Relaxed structures from a DFT study of interstitial Cl at the Cd core of the 30° Shockley partial in CdTe (F-43m)

They can include metastable forms and reference structures, such as a clean host or a free molecule. Learned potentials proposed many of the starting structures, and made any amorphous part.

The defect in the dipole's cell (Cd288ClTe288, charge -1), relaxed in r2SCAN:
577
Lattice="24.8616 -22.7179 1.0841 23.4425 22.7179 -1.3517 0 0 18.5481" pbc="T T T"
Cd 33.185 11.861 -0.686
Cd 30.556 8.05 -0.568
Te 30.522 10.879 -0.564
Te 27.892 7.087 -0.478
Cd 22.484 8 -0.466
Te 22.475 10.845 -0.494
Cd 17.091 11.728 -0.545
Cd 25.151 11.804 -0.497
Te 17.138 14.584 -0.521
Te 25.17 14.643 -0.46
Cd 19.822 15.542 -0.454
Cd 27.847 15.615 -0.506
Te 19.893 18.39 -0.352
Te 27.894 18.448 -0.413
Cd 22.582 19.364 -0.346
Cd 17.444 0.37 -0.067
Te 20.362 -4.251 0.125
Cd 23.02 -3.311 0.051
Cd 31.116 -3.335 0.078
Te 36.633 -4.198 0.175
Cd 36.609 -7.079 0.306
Cd 15.045 -3.252 0.346
Te 17.771 -8.035 0.351
Cd 12.417 -7.079 0.617
Cd 39.348 -3.395 0.622
Te 9.738 -8.039 0.729
Te 12.399 -4.283 0.695
Cd 7.131 -3.275 0.852
Te 47.662 -0.513 0.904
Te 39.619 -0.525 1.042
Te 7.232 -0.443 0.968
Cd 45.035 0.471 1.009
Cd 4.596 0.505 1.092
Te 4.868 3.338 1.334
Cd 7.591 4.256 1.341
Cd 39.973 4.384 1.356
Te 7.655 7.11 1.442
Te 39.928 7.188 1.427
Cd 10.373 7.983 1.55
Cd 37.245 0.779 1.556
Te 13.116 3.175 1.615
Te 37.265 3.53 1.641
Cd 34.516 8.169 1.633
Te 34.523 10.975 1.648
Cd 13.072 11.791 1.632
Te 15.762 7.029 1.726
Cd 15.776 4.163 1.777
Cd 31.922 4.299 1.825
Te 31.889 7.124 1.767
Cd 18.444 7.959 1.817
Cd 26.524 8.032 1.832
Te 18.45 10.814 1.78
Te 26.501 10.868 1.819
Cd 21.129 11.765 1.831
Cd 29.172 11.835 1.755
Te 29.179 14.665 1.805
Te 21.261 3.298 1.917
Te 29.296 3.299 1.934
Cd 23.925 4.241 1.936
Te 23.855 7.08 1.859
Te 21.163 14.612 1.864
Cd 23.844 15.575 1.872
Cd 26.586 19.398 1.922
Cd 13.595 0.303 1.988
Te 23.904 18.416 1.966
Te 34.869 -0.497 2.118
Cd 21.501 0.47 2.149
Cd 29.52 0.473 2.121
Te 18.867 -0.489 2.247
Te 26.871 -0.489 2.159
Te 24.387 -4.256 2.374
Te 32.506 -4.255 2.419
Cd 19.009 -3.312 2.45
Cd 27.056 -3.322 2.357
Cd 24.418 -18.441 2.465
Te 24.481 -15.603 2.542
Cd 27.166 -14.653 2.509
Te 27.184 -11.809 2.527
Cd 29.871 -10.878 2.537
Te 21.788 -8.028 2.545
Te 29.86 -8.028 2.487
Cd 24.46 -7.09 2.481
Cd 32.549 -7.115 2.537
Cd 35.201 -3.357 2.458
Te 21.739 -19.414 2.552
Cd 19.176 -14.62 2.637
Te 35.247 -11.865 2.615
Cd 21.826 -10.857 2.575
Te 37.95 -8.053 2.642
Te 16.372 -4.287 2.631
Te 19.15 -11.8 2.676
Cd 16.423 -7.097 2.678
Cd 13.774 -10.847 2.856
Te 13.755 -8.036 2.921
Cd 40.65 -7.162 2.862
Te 40.71 -4.299 2.95
Cd 8.408 -7.069 3.049
Cd 43.423 -3.369 3.046
Cd 11.123 -3.278 3.041
Te 8.437 -4.251 3.151
Te 11.186 -0.473 3.331
Te 43.613 -0.52 3.271
Cd 8.575 0.535 3.272
Cd 40.997 0.511 3.349
Te 3.302 -0.48 3.421
Cd 0.665 0.485 3.499
Te 8.945 3.346 3.668
Te 41.197 3.322 3.661
Cd 38.583 8.119 3.756
Cd 11.717 4.176 3.863
Cd 35.84 4.43 3.936
Te 11.701 7.044 3.892
Te 35.889 7.23 3.925
Cd 14.399 7.95 4.041
Te 14.409 10.824 3.964
Cd 33.16 11.913 3.962
Te 17.213 3.278 4.139
Te 19.821 7.061 4.149
Cd 30.524 8.075 4.077
Te 30.511 10.901 4.075
Cd 17.094 11.756 4.088
Cd 25.161 11.8 4.149
Te 17.13 14.614 4.098
Cd 27.856 15.611 4.138
Te 33.267 3.335 4.153
Cd 19.884 4.214 4.234
Cd 27.929 4.266 4.233
Te 27.87 7.097 4.158
Cd 22.497 8.001 4.183
Te 22.483 10.845 4.154
Te 25.178 14.639 4.188
Cd 19.82 15.553 4.18
Te 27.9 18.444 4.232
Te 25.282 3.299 4.271
Te 19.887 18.401 4.278
Cd 22.579 19.37 4.289
Cd 33.48 0.527 4.405
Te 14.904 -0.504 4.498
Te 22.851 -0.489 4.479
Te 30.865 -0.5 4.456
Cd 25.494 0.47 4.45
Cd 17.526 0.468 4.573
Cd 28.419 -18.439 4.75
Te 28.427 -4.259 4.688
Cd 23.024 -3.317 4.688
Cd 31.106 -3.336 4.72
Te 25.725 -19.398 4.782
Te 28.496 -15.595 4.826
Cd 25.836 -10.872 4.844
Te 25.813 -8.032 4.803
Cd 28.492 -7.102 4.799
Te 20.369 -4.265 4.767
Te 36.627 -4.206 4.82
Cd 20.439 -18.436 4.874
Cd 23.153 -14.651 4.865
Cd 31.195 -14.668 4.851
Te 23.157 -11.815 4.891
Te 31.218 -11.814 4.859
Cd 33.919 -10.911 4.934
Te 33.92 -8.042 4.866
Cd 20.434 -7.09 4.867
Cd 36.605 -7.088 4.945
Cd 15.03 -3.282 4.949
Te 20.473 -15.605 4.951
Cd 17.803 -10.865 5.004
Te 17.772 -8.047 4.991
Te 15.12 -11.785 5.164
Cd 12.423 -7.081 5.258
Cd 39.337 -3.381 5.263
Te 9.73 -7.996 5.371
Te 12.397 -4.275 5.355
Cd 7.141 -3.288 5.489
Te 47.603 -0.503 5.52
Te 7.259 -0.453 5.603
Te 39.592 -0.512 5.627
Cd 44.958 0.466 5.595
Cd 12.493 0.301 5.829
Cd 4.624 0.503 5.753
Te 4.884 3.336 5.983
Cd 7.611 4.25 6.003
Cd 39.958 4.374 5.994
Te 7.661 7.104 6.089
Te 39.923 7.179 6.061
Cd 37.225 0.778 6.218
Te 13.034 3.168 6.182
Te 37.243 3.532 6.222
Cd 10.383 7.96 6.233
Cd 34.5 8.19 6.217
Te 34.518 10.992 6.266
Cd 13.067 11.789 6.27
Cd 15.745 4.072 6.435
Cd 31.888 4.315 6.447
Te 15.739 6.97 6.369
Te 31.878 7.137 6.39
Te 18.437 10.808 6.412
Cd 29.176 11.83 6.412
Te 23.864 7.075 6.506
Cd 18.41 7.945 6.455
Cd 26.533 8.026 6.492
Te 26.507 10.862 6.467
Cd 21.116 11.767 6.469
Te 21.151 14.617 6.503
Te 29.18 14.659 6.452
Cd 23.834 15.579 6.508
Te 21.275 3.294 6.569
Te 29.269 3.302 6.558
Cd 23.939 4.236 6.597
Te 23.894 18.421 6.605
Cd 26.581 19.4 6.56
Te 34.845 -0.507 6.731
Cd 29.453 0.475 6.724
Te 26.821 -0.5 6.784
Cd 21.521 0.464 6.797
Te 18.883 -0.483 6.884
Te 24.379 -4.262 7.015
Cd 27.049 -3.33 6.998
Cd 24.402 -18.446 7.105
Cd 27.157 -14.656 7.144
Te 29.855 -8.033 7.123
Cd 24.453 -7.096 7.12
Te 32.495 -4.258 7.056
Cd 35.191 -3.368 7.107
Cd 18.995 -3.311 7.071
Te 21.722 -19.422 7.185
Te 24.472 -15.608 7.179
Te 27.179 -11.813 7.163
Cd 21.821 -10.862 7.214
Cd 29.866 -10.882 7.172
Te 21.783 -8.033 7.186
Cd 32.543 -7.118 7.172
Cd 19.17 -14.626 7.28
Te 35.248 -11.882 7.263
Te 19.146 -11.805 7.316
Te 37.948 -8.06 7.277
Cd 16.424 -7.082 7.308
Te 16.36 -4.277 7.261
Cd 13.775 -10.845 7.496
Cd 40.645 -7.159 7.495
Te 13.758 -8.033 7.56
Te 40.702 -4.3 7.578
Cd 8.408 -7.075 7.716
Cd 43.411 -3.368 7.68
Cd 11.087 -3.218 7.676
Te 8.427 -4.258 7.801
Te 43.618 -0.526 7.895
Cd 8.652 0.429 7.917
Te 3.263 -0.475 8.049
Cd 41 0.48 7.96
Cd 0.608 0.477 8.127
Te 11.241 -0.485 8.164
Te 8.933 3.284 8.319
Te 41.183 3.301 8.286
Cd 38.588 8.113 8.401
Cd 11.705 4.035 8.523
Cd 35.769 4.542 8.454
Te 11.711 6.951 8.546
Te 35.864 7.316 8.527
Te 14.401 10.817 8.6
Cd 33.185 11.862 8.628
Cd 14.38 7.943 8.665
Cd 30.553 8.054 8.741
Te 30.522 10.882 8.724
Cd 17.086 11.758 8.721
Te 17.121 14.618 8.734
Te 17.2 3.226 8.784
Te 33.238 3.349 8.75
Te 19.814 7.051 8.777
Te 27.893 7.083 8.809
Cd 22.489 7.998 8.818
Te 22.479 10.843 8.787
Cd 25.155 11.801 8.786
Te 25.172 14.64 8.821
Cd 19.808 15.569 8.818
Cd 27.85 15.612 8.777
Cd 33.342 0.534 8.94
Te 25.311 3.296 8.925
Cd 19.853 4.2 8.863
Cd 27.969 4.249 8.906
Te 19.864 18.417 8.926
Te 27.896 18.445 8.868
Cd 22.558 19.378 8.925
Te 14.867 -0.562 8.966
Te 22.869 -0.484 9.133
Te 30.76 -0.521 9.058
Cd 25.521 0.466 9.12
Cd 17.451 0.371 9.213
Te 28.417 -4.271 9.326
Cd 23.017 -3.315 9.327
Te 25.704 -19.405 9.423
Cd 28.401 -18.447 9.384
Te 25.806 -8.041 9.441
Cd 28.484 -7.112 9.436
Te 20.358 -4.255 9.4
Te 36.634 -4.227 9.445
Cd 31.1 -3.346 9.364
Cd 20.416 -18.45 9.512
Te 28.483 -15.601 9.462
Cd 23.143 -14.658 9.504
Cd 31.18 -14.669 9.484
Te 23.152 -11.822 9.529
Te 31.211 -11.817 9.495
Cd 25.831 -10.88 9.482
Te 33.914 -8.041 9.501
Cd 20.431 -7.08 9.507
Te 20.466 -15.617 9.589
Cd 17.801 -10.857 9.642
Cd 33.909 -10.903 9.564
Te 17.768 -8.039 9.625
Cd 36.604 -7.1 9.582
Cd 15.048 -3.252 9.624
Te 15.124 -11.786 9.8
Cd 12.419 -7.079 9.899
Cd 39.333 -3.339 9.884
Te 9.74 -8.038 10.018
Te 12.402 -4.283 9.973
Cd 7.134 -3.279 10.134
Te 39.543 -0.501 10.189
Te 47.555 -0.495 10.164
Te 7.233 -0.446 10.247
Cd 44.891 0.454 10.274
Cd 4.596 0.501 10.376
Cd 37.066 0.753 10.604
Te 4.871 3.334 10.615
Cd 7.593 4.255 10.618
Cd 39.874 4.324 10.608
Te 37.157 3.564 10.662
Te 7.654 7.108 10.718
Te 39.916 7.148 10.696
Cd 10.372 7.981 10.824
Te 13.118 3.175 10.89
Cd 34.563 8.099 10.943
Te 34.537 10.92 10.932
Cd 13.069 11.793 10.91
Te 15.761 7.032 11.002
Te 31.912 7.1 11.048
Te 18.445 10.826 11.042
Cd 29.177 11.829 11.048
Cd 15.776 4.165 11.051
Cd 31.984 4.271 11.14
Te 23.862 7.076 11.14
Cd 18.441 7.969 11.086
Cd 26.532 8.026 11.124
Te 26.505 10.863 11.101
Cd 21.123 11.778 11.101
Te 21.152 14.626 11.132
Te 29.181 14.66 11.087
Cd 23.834 15.586 11.141
Te 34.69 -0.57 11.193
Te 21.268 3.297 11.199
Te 29.337 3.29 11.221
Cd 23.935 4.236 11.23
Te 23.889 18.426 11.233
Cd 26.574 19.402 11.193
Cd 13.595 0.303 11.263
Te 26.878 -0.49 11.447
Cd 21.51 0.468 11.437
Cd 29.537 0.46 11.434
Te 18.874 -0.491 11.527
Te 24.383 -4.26 11.65
Cd 27.052 -3.324 11.635
Cd 24.371 -18.453 11.745
Te 32.482 -4.286 11.694
Cd 35.173 -3.365 11.702
Cd 19.01 -3.315 11.726
Te 21.69 -19.427 11.832
Te 24.462 -15.615 11.817
Cd 27.148 -14.665 11.784
Te 27.172 -11.822 11.801
Cd 29.859 -10.894 11.812
Te 21.783 -8.036 11.82
Te 29.845 -8.046 11.761
Cd 24.454 -7.095 11.758
Cd 32.533 -7.139 11.815
Cd 19.151 -14.637 11.915
Te 35.246 -11.868 11.889
Cd 21.816 -10.866 11.851
Te 37.945 -8.053 11.922
Te 16.374 -4.293 11.907
Te 19.142 -11.814 11.95
Cd 16.422 -7.104 11.954
Cd 13.774 -10.862 12.136
Cd 40.64 -7.138 12.129
Te 13.755 -8.049 12.197
Te 40.689 -4.28 12.212
Cd 8.411 -7.076 12.34
Cd 11.124 -3.281 12.318
Cd 43.391 -3.3 12.321
Te 8.44 -4.257 12.432
Te 43.434 -0.462 12.532
Cd 8.578 0.535 12.547
Te 11.188 -0.476 12.605
Te 3.262 -0.474 12.684
Cd 0.612 0.477 12.743
Cd 40.661 0.454 12.721
Te 8.948 3.345 12.943
Te 41.096 3.282 12.931
Cd 38.57 8.088 13.029
Cl 37.576 1.032 13.09
Cd 11.718 4.176 13.138
Cd 36.039 4.218 13.214
Te 11.7 7.044 13.167
Te 35.926 7.087 13.204
Te 14.407 10.826 13.241
Cd 33.184 11.872 13.247
Cd 14.397 7.953 13.315
Te 17.211 3.277 13.412
Te 33.371 3.283 13.425
Te 19.817 7.064 13.417
Te 27.894 7.084 13.44
Cd 30.557 8.048 13.366
Te 22.478 10.85 13.421
Te 30.524 10.878 13.356
Cd 17.092 11.76 13.355
Cd 25.155 11.805 13.419
Te 17.124 14.616 13.361
Cd 19.808 15.573 13.446
Cd 27.849 15.615 13.41
Cd 19.88 4.217 13.505
Cd 27.974 4.249 13.526
Cd 22.493 8.006 13.453
Te 25.171 14.643 13.454
Te 19.867 18.421 13.536
Te 27.895 18.448 13.499
Cd 33.616 0.462 13.628
Te 25.315 3.298 13.555
Cd 22.561 19.383 13.556
Te 30.935 -0.493 13.741
Te 14.904 -0.509 13.773
Te 22.874 -0.485 13.764
Cd 17.524 0.466 13.847
Cd 25.523 0.468 13.75
Te 25.706 -19.405 14.048
Cd 28.401 -18.443 14.02
Te 20.372 -4.267 14.043
Te 28.427 -4.261 13.962
Cd 23.027 -3.315 13.965
Cd 31.104 -3.326 13.993
Cd 20.334 -18.472 14.144
Te 28.489 -15.599 14.098
Cd 23.127 -14.666 14.139
Cd 31.189 -14.671 14.124
Te 31.217 -11.818 14.133
Cd 25.826 -10.878 14.119
Te 25.809 -8.038 14.078
Te 33.924 -8.044 14.14
Cd 20.432 -7.093 14.142
Cd 28.488 -7.104 14.073
Te 36.626 -4.179 14.082
Te 20.451 -15.632 14.222
Te 23.149 -11.827 14.165
Cd 33.919 -10.912 14.208
Cd 36.601 -7.057 14.215
Cd 15.029 -3.287 14.223
Cd 17.798 -10.876 14.279
Te 17.771 -8.056 14.266
Te 15.122 -11.811 14.438
Cd 12.421 -7.09 14.532
Te 9.738 -8.031 14.65
Te 12.397 -4.284 14.63
Cd 39.356 -3.422 14.575
Cd 7.136 -3.285 14.759
Te 47.561 -0.491 14.778
Cd 44.89 0.45 14.807
Te 7.247 -0.451 14.869
Cd 4.609 0.503 15.005
Cd 12.494 0.3 15.103
Te 39.839 -0.658 15.224
Te 4.88 3.336 15.247
Cd 7.607 4.25 15.274
Cd 39.913 4.36 15.276
Te 39.932 7.175 15.341
Te 7.659 7.104 15.362
Te 13.033 3.166 15.456
Cd 10.381 7.96 15.507
Cd 34.567 8.095 15.486
Te 34.538 10.916 15.542
Cd 13.061 11.795 15.543
Cd 37.42 0.69 15.624
Te 15.737 6.968 15.641
Te 37.253 3.51 15.695
Cd 15.743 4.072 15.707
Cd 31.997 4.259 15.716
Te 31.919 7.092 15.67
Cd 18.408 7.945 15.724
Te 18.434 10.807 15.679
Te 26.504 10.864 15.734
Cd 21.111 11.769 15.736
Cd 29.175 11.828 15.674
Te 29.177 14.657 15.719
Te 21.275 3.296 15.837
Te 29.343 3.295 15.841
Te 23.863 7.078 15.773
Cd 26.533 8.027 15.753
Te 21.147 14.619 15.761
Cd 23.829 15.583 15.774
Cd 26.577 19.404 15.826
Cd 23.939 4.239 15.859
Te 23.891 18.425 15.864
Te 34.919 -0.479 16.047
Cd 29.546 0.465 16.025
Te 26.889 -0.486 16.073
Cd 21.519 0.466 16.067
Te 18.883 -0.484 16.157
Te 24.39 -4.254 16.29
Te 32.505 -4.258 16.324
Cd 18.994 -3.312 16.344
Cd 27.06 -3.319 16.271
Te 21.688 -19.432 16.435
Cd 24.368 -18.453 16.362
Te 24.465 -15.613 16.448
Cd 27.15 -14.659 16.415
Te 27.177 -11.815 16.435
Cd 29.864 -10.881 16.445
Te 29.857 -8.032 16.396
Cd 24.459 -7.089 16.394
Cd 32.546 -7.114 16.441
Cd 35.19 -3.319 16.366
Cd 19.171 -14.626 16.55
Te 35.245 -11.883 16.539
Cd 21.824 -10.858 16.488
Te 37.942 -8.053 16.55
Te 21.788 -8.029 16.461
Te 16.36 -4.282 16.536
Te 19.151 -11.805 16.591
Cd 16.422 -7.088 16.58
Cd 13.773 -10.859 16.762
Te 13.758 -8.046 16.833
Cd 40.656 -7.215 16.789
Te 40.728 -4.367 16.889
Cd 11.084 -3.22 16.946
Cd 8.405 -7.077 16.976
Cd 43.416 -3.38 16.966
Te 8.424 -4.261 17.068
Te 43.75 -0.548 17.229
Cd 8.645 0.43 17.182
Te 3.264 -0.471 17.31
Te 11.233 -0.487 17.433
Cd 0.609 0.481 17.365
Cd 41.184 0.524 17.426
Te 8.93 3.284 17.59
Te 41.218 3.34 17.582
Cd 38.592 8.12 17.661
Cd 11.702 4.033 17.797
Te 11.708 6.949 17.82
Cd 35.847 4.492 17.921
Te 35.888 7.277 17.861
Cd 14.378 7.939 17.939
Te 14.4 10.813 17.871
Te 19.811 7.052 18.047
Te 17.196 3.225 18.055
Te 33.294 3.329 18.087
Cd 19.849 4.201 18.129
Cd 27.97 4.254 18.141
Te 14.86 -0.562 18.236
Te 25.312 3.3 18.185
Cd 33.504 0.511 18.309
Te 22.874 -0.48 18.4
Te 30.882 -0.499 18.374
Cd 25.526 0.47 18.375
Cd 28.399 -18.444 18.647
Te 28.434 -4.257 18.6
Te 25.701 -19.401 18.673
Te 28.485 -15.598 18.731
Te 25.817 -8.03 18.714
Cd 28.496 -7.1 18.709
Cd 20.453 -18.434 18.783
Cd 31.182 -14.663 18.756
Cd 23.159 -14.647 18.776
Te 23.162 -11.812 18.802
Te 31.214 -11.81 18.768
Cd 25.841 -10.869 18.756
Cd 33.912 -10.893 18.839
Te 33.921 -8.029 18.774
Cd 20.433 -7.077 18.779
Te 20.483 -15.603 18.862
Cd 17.805 -10.853 18.913
Te 15.126 -11.781 19.075
